Relaxed point defects in RbYSe2 (R-3m)

Each is one defect in a periodic cell, named by the atoms that it adds and removes. Nearby atoms may have rearranged, and its site needn't be the most stable one. Unless it was free, the lattice is the bulk crystal's, which may come from another functional.

Y in place of one Rb atom (Rb11Se24Y13, charge +1, atomic moments summing to 0.6 μB), relaxed in r2SCAN:
48
Lattice="-8.4502 2.4394 -7.948 -2.1126 -8.5378 -7.948 -10.5628 1.2197 7.948" pbc="T T T"
Y -10.555 -3.667 -12.059
Se -10.563 -6.097 -10.5
Se -6.419 -6.065 -10.416
Se -12.672 -2.492 -10.431
Se -8.468 -2.513 -10.4
Rb -12.651 -4.925 -7.952
Rb -8.505 -4.91 -7.962
Rb -10.635 -1.361 -7.957
Rb -16.769 -4.89 -7.939
Rb -4.28 -4.792 -7.948
Se -8.458 0.172 -5.865
Se -4.115 -7.388 -5.826
Se -19.128 -3.725 -5.836
Se -8.518 -7.333 -5.457
Se -6.341 -3.662 -5.539
Se -12.727 -0.023 -5.525
Se -14.731 -3.697 -5.45
Se -10.609 -3.718 -5.449
Y -10.543 1.241 -4.106
Y -6.335 1.23 -4.097
Y -6.347 -6.1 -4.02
Y -8.457 -2.48 -4.005
Y -16.89 -2.422 -4.006
Y -14.792 -6.112 -3.854
Y -4.239 -2.462 -3.946
Y -12.67 -2.395 -3.948
Y -14.78 1.22 -3.931
Y -10.584 -6.124 -3.845
Se -10.518 -1.164 -2.5
Se -6.395 -1.184 -2.499
Se -12.609 2.453 -2.494
Se -8.402 -4.857 -2.428
Se -14.786 -1.219 -2.413
Se -12.669 -5.056 -2.082
Se -1.999 -1.157 -2.113
Se -17.01 2.504 -2.123
Rb -6.339 -3.66 -0.002
Rb -10.492 -3.521 0.007
Rb -16.847 -0.09 -0.002
Rb -12.621 0.029 0.011
Rb -8.476 0.043 0.001
Rb -4.359 0.01 -0.011
Se -12.659 -2.368 2.45
Se -8.455 -2.391 2.48
Se -14.707 1.182 2.466
Se -10.565 1.215 2.549
Y -10.571 -1.214 4.109
Y -10.564 1.218 7.932

One Rb vacancy (Rb22Se46Y23, charge -1), relaxed in r2SCAN:
91
Lattice="-12.6753 2.4394 -7.948 -10.5628 -10.9772 0 -12.6753 4.8787 7.948" pbc="T T T"
Se -25.353 -7.319 -5.471
Se -21.136 -7.325 -5.479
Se -23.241 -3.662 -5.52
Se -19.029 -3.666 -5.538
Se -14.789 -3.64 -5.54
Se -16.907 0 -5.518
Se -12.677 0 -5.471
Y -27.458 -6.106 -3.962
Y -23.241 -6.12 -3.97
Y -19.032 -6.111 -3.973
Y -14.79 -6.093 -3.989
Y -25.351 -2.447 -3.969
Y -21.128 -2.447 -3.974
Y -16.906 -2.445 -3.979
Y -12.673 -2.431 -3.964
Y -19.017 1.231 -3.972
Y -14.775 1.226 -3.97
Y -10.58 1.226 -3.968
Y -6.338 1.22 -3.974
Se -19.003 -8.542 -2.403
Se -14.783 -8.53 -2.437
Se -29.591 -4.872 -2.411
Se -25.356 -4.869 -2.4
Se -21.125 -4.868 -2.403
Se -16.901 -4.883 -2.422
Se -12.679 -4.897 -2.415
Se -27.463 -1.216 -2.42
Se -23.239 -1.213 -2.42
Se -19.019 -1.215 -2.422
Se -14.803 -1.232 -2.405
Se -10.553 -1.23 -2.395
Se -6.323 -1.216 -2.41
Se -16.915 2.434 -2.398
Se -12.68 2.437 -2.38
Se -21.142 2.45 -2.415
Rb -8.524 -7.45 -0.001
Rb -12.602 -7.448 -0.003
Rb -21.114 -7.319 -0.002
Rb -16.875 -7.33 -0.004
Rb -31.836 -3.663 0.002
Rb -27.49 -3.654 -0.001
Rb -19.003 -3.652 -0.004
Rb -14.78 -3.681 0
Rb -10.564 -3.683 0.002
Rb -6.331 -3.664 0.001
Rb -23.236 -3.647 -0.001
Rb -29.583 0.005 -0.001
Rb -25.35 0.024 -0.002
Rb -21.134 0.023 0
Rb -16.911 -0.006 0.004
Rb -12.678 -0.012 0.002
Rb -8.425 -0.004 0.001
Rb -4.078 0.004 -0.001
Rb -19.039 3.671 0.004
Rb -14.8 3.661 0.003
Rb -27.39 3.792 0.001
Rb -23.312 3.79 0.003
Se -23.235 -6.096 2.38
Se -18.999 -6.092 2.398
Se -14.772 -6.109 2.416
Se -29.591 -2.443 2.41
Se -25.361 -2.429 2.395
Se -21.111 -2.426 2.405
Se -16.895 -2.443 2.422
Se -12.675 -2.445 2.421
Se -8.451 -2.442 2.421
Se -23.235 1.238 2.415
Se -19.013 1.225 2.422
Se -14.789 1.21 2.403
Se -10.558 1.211 2.4
Se -6.323 1.214 2.411
Se -21.131 4.871 2.437
Se -16.911 4.884 2.404
Y -25.334 -4.885 3.968
Y -21.139 -4.885 3.97
Y -16.897 -4.89 3.972
Y -23.241 -1.227 3.964
Y -19.008 -1.214 3.98
Y -14.786 -1.212 3.974
Y -10.563 -1.212 3.969
Y -21.124 2.435 3.989
Y -8.456 2.448 3.963
Y -16.882 2.452 3.973
Y -12.673 2.461 3.97
Se -23.237 -3.658 5.471
Se -19.007 -3.658 5.518
Se -21.125 -0.018 5.54
Se -16.885 0.008 5.538
Se -12.673 0.003 5.521
Se -14.778 3.667 5.479
Se -10.561 3.661 5.471
